Relaxed structures from a DFT study of MoO2(HBr)NBr adsorbed on Mo/N-terminated β-Mo2N(001)

They can include metastable forms and reference structures, such as a clean host or a free molecule. Learned potentials proposed many of the starting structures, and made any amorphous part.

A slab (Br2HMo73N37O2), relaxed in rev-vdW-DF2 with the first 72 atoms held:
115
Lattice="12.0037 0 0 -3.0009 9.0027 0 0 0 27.5" pbc="T T F"
Mo 1.511 1.5 6
Mo 7.512 1.5 6
Mo -1.49 4.501 6
Mo 4.511 4.501 6
Mo 1.51 7.502 6
Mo 7.512 7.502 6
N 0.01 0 6.094
N 6.012 0 6.094
N 3.011 3.001 6.094
N 9.013 3.001 6.094
N 0.01 6.002 6.094
N 6.012 6.002 6.094
Mo 4.511 1.5 6.189
Mo 10.513 1.5 6.189
Mo 1.511 4.501 6.189
Mo 7.512 4.501 6.189
Mo -1.49 7.502 6.189
Mo 4.511 7.502 6.189
Mo 3.011 0 7.997
Mo 9.013 0 7.997
Mo 0.01 3.001 7.997
Mo 6.012 3.001 7.997
Mo 3.011 6.002 7.997
Mo 9.013 6.002 7.997
N 1.511 1.5 8.091
N 7.512 1.5 8.091
N -1.49 4.501 8.091
N 4.511 4.501 8.091
N 1.51 7.502 8.091
N 7.512 7.502 8.091
Mo 0.01 0 8.185
Mo 6.012 0 8.185
Mo 3.011 3.001 8.185
Mo 9.013 3.001 8.185
Mo 0.01 6.002 8.185
Mo 6.012 6.002 8.185
Mo 4.511 1.5 9.993
Mo 10.513 1.5 9.993
Mo 1.511 4.501 9.993
Mo 7.512 4.501 9.993
Mo -1.49 7.502 9.993
Mo 4.511 7.502 9.993
N 3.011 0 10.088
N 9.013 0 10.088
N 0.01 3.001 10.088
N 6.012 3.001 10.088
N 3.011 6.002 10.088
N 9.013 6.002 10.088
Mo 1.511 1.5 10.182
Mo 7.512 1.5 10.182
Mo -1.49 4.501 10.182
Mo 4.511 4.501 10.182
Mo 1.51 7.502 10.182
Mo 7.512 7.502 10.182
Mo 0.01 0 11.99
Mo 6.012 0 11.99
Mo 3.011 3.001 11.99
Mo 9.013 3.001 11.99
Mo 0.01 6.002 11.99
Mo 6.012 6.002 11.99
N 4.511 1.5 12.084
N 10.513 1.5 12.084
N 1.511 4.501 12.084
N 7.512 4.501 12.084
N -1.49 7.502 12.084
N 4.511 7.502 12.084
Mo 3.011 0 12.178
Mo 9.013 0 12.178
Mo 0.01 3.001 12.178
Mo 6.012 3.001 12.178
Mo 3.011 6.002 12.178
Mo 9.013 6.002 12.178
Mo 7.518 1.5 14.04
N 2.999 3.015 14.031
N 9.026 3.003 14.041
N -0.016 6.006 14.037
N 6.036 5.989 14.041
Mo 1.502 7.507 14.045
N -2.991 8.999 14.048
Mo 1.53 1.506 14.097
Mo 4.499 4.494 14.111
N 3.016 8.999 14.077
Mo -1.499 4.507 14.169
Mo 7.551 4.534 14.247
Mo -1.522 7.479 14.249
Mo 7.523 7.498 14.164
Mo 4.524 1.497 14.251
Mo 10.519 1.498 14.257
Mo 1.51 4.514 14.257
Mo 4.481 7.51 14.254
Mo 9.013 0.007 15.946
Mo 2.994 6.001 15.934
Mo 3.045 0.018 16.036
Mo 0 2.986 15.962
Mo 9.074 3.017 16.038
Mo 0.002 5.962 16.03
Mo 5.998 6.046 16.028
Mo 8.991 5.999 15.969
Mo 8.978 8.991 16.044
Mo 5.999 2.947 16.069
N 1.501 7.465 16.145
N 1.462 1.515 16.181
N 7.576 1.494 16.155
Mo 3.1 2.929 16.18
N 4.503 4.574 16.226
Mo 5.977 0.008 16.445
N -1.494 4.519 16.358
N 7.508 7.498 16.354
Mo 4.589 1.725 18.07
O 3.061 2.868 18.139
O 5.945 2.984 18.065
N 5.858 0.093 18.188
Br -0.271 8.747 18.602
H 5.769 3.084 20.618
Br 4.784 2.087 20.95

A slab (Br2HMo73N37O2), relaxed in rev-vdW-DF2 with the first 72 atoms held:
115
Lattice="12.0037 0 0 -3.0009 9.0027 0 0 0 27.5" pbc="T T F"
Mo 1.511 1.5 6
Mo 7.512 1.5 6
Mo -1.49 4.501 6
Mo 4.511 4.501 6
Mo 1.51 7.502 6
Mo 7.512 7.502 6
N 0.01 0 6.094
N 6.012 0 6.094
N 3.011 3.001 6.094
N 9.013 3.001 6.094
N 0.01 6.002 6.094
N 6.012 6.002 6.094
Mo 4.511 1.5 6.189
Mo 10.513 1.5 6.189
Mo 1.511 4.501 6.189
Mo 7.512 4.501 6.189
Mo -1.49 7.502 6.189
Mo 4.511 7.502 6.189
Mo 3.011 0 7.997
Mo 9.013 0 7.997
Mo 0.01 3.001 7.997
Mo 6.012 3.001 7.997
Mo 3.011 6.002 7.997
Mo 9.013 6.002 7.997
N 1.511 1.5 8.091
N 7.512 1.5 8.091
N -1.49 4.501 8.091
N 4.511 4.501 8.091
N 1.51 7.502 8.091
N 7.512 7.502 8.091
Mo 0.01 0 8.185
Mo 6.012 0 8.185
Mo 3.011 3.001 8.185
Mo 9.013 3.001 8.185
Mo 0.01 6.002 8.185
Mo 6.012 6.002 8.185
Mo 4.511 1.5 9.993
Mo 10.513 1.5 9.993
Mo 1.511 4.501 9.993
Mo 7.512 4.501 9.993
Mo -1.49 7.502 9.993
Mo 4.511 7.502 9.993
N 3.011 0 10.088
N 9.013 0 10.088
N 0.01 3.001 10.088
N 6.012 3.001 10.088
N 3.011 6.002 10.088
N 9.013 6.002 10.088
Mo 1.511 1.5 10.182
Mo 7.512 1.5 10.182
Mo -1.49 4.501 10.182
Mo 4.511 4.501 10.182
Mo 1.51 7.502 10.182
Mo 7.512 7.502 10.182
Mo 0.01 0 11.99
Mo 6.012 0 11.99
Mo 3.011 3.001 11.99
Mo 9.013 3.001 11.99
Mo 0.01 6.002 11.99
Mo 6.012 6.002 11.99
N 4.511 1.5 12.084
N 10.513 1.5 12.084
N 1.511 4.501 12.084
N 7.512 4.501 12.084
N -1.49 7.502 12.084
N 4.511 7.502 12.084
Mo 3.011 0 12.178
Mo 9.013 0 12.178
Mo 0.01 3.001 12.178
Mo 6.012 3.001 12.178
Mo 3.011 6.002 12.178
Mo 9.013 6.002 12.178
N 0.013 0.001 14.048
N 3.003 3.011 14.03
N 9.014 3.002 14.049
N -0.008 6.015 14.046
N 6.029 5.993 14.049
N 3.013 8.997 14.025
Mo 1.495 1.546 14.081
Mo 7.492 1.501 14.093
Mo 4.506 4.478 14.109
Mo 1.554 7.49 14.087
Mo 4.564 1.536 14.231
Mo 10.495 4.508 14.164
Mo -1.558 7.448 14.237
Mo 7.529 7.486 14.161
Mo 10.532 1.519 14.265
Mo 1.509 4.527 14.257
Mo 7.54 4.521 14.261
Mo 4.486 7.463 14.267
Mo 9.024 0.01 15.953
Mo -0.006 3.014 15.975
Mo 9.063 3.018 16.045
Mo -0.002 5.993 16.034
Mo 3.018 5.986 15.967
Mo 9.019 6.016 15.983
Mo 6.01 6.055 16.038
Mo 8.959 9 16.042
Mo 3.058 2.935 16.106
Mo 5.977 2.968 16.124
Mo 5.91 0.042 16.157
N 1.433 1.521 16.2
N 7.584 1.481 16.195
N 4.514 4.547 16.213
N 1.513 7.438 16.237
N -1.499 4.531 16.365
N 7.515 7.493 16.365
Mo 3.029 0.054 16.453
O 5.987 0.102 18.134
Mo 4.725 1.488 18.091
O 5.909 2.96 18.1
N 3.117 0.162 18.192
Br 2.754 3.304 18.664
H 6.002 0.189 20.491
Br 5.105 1.221 20.951
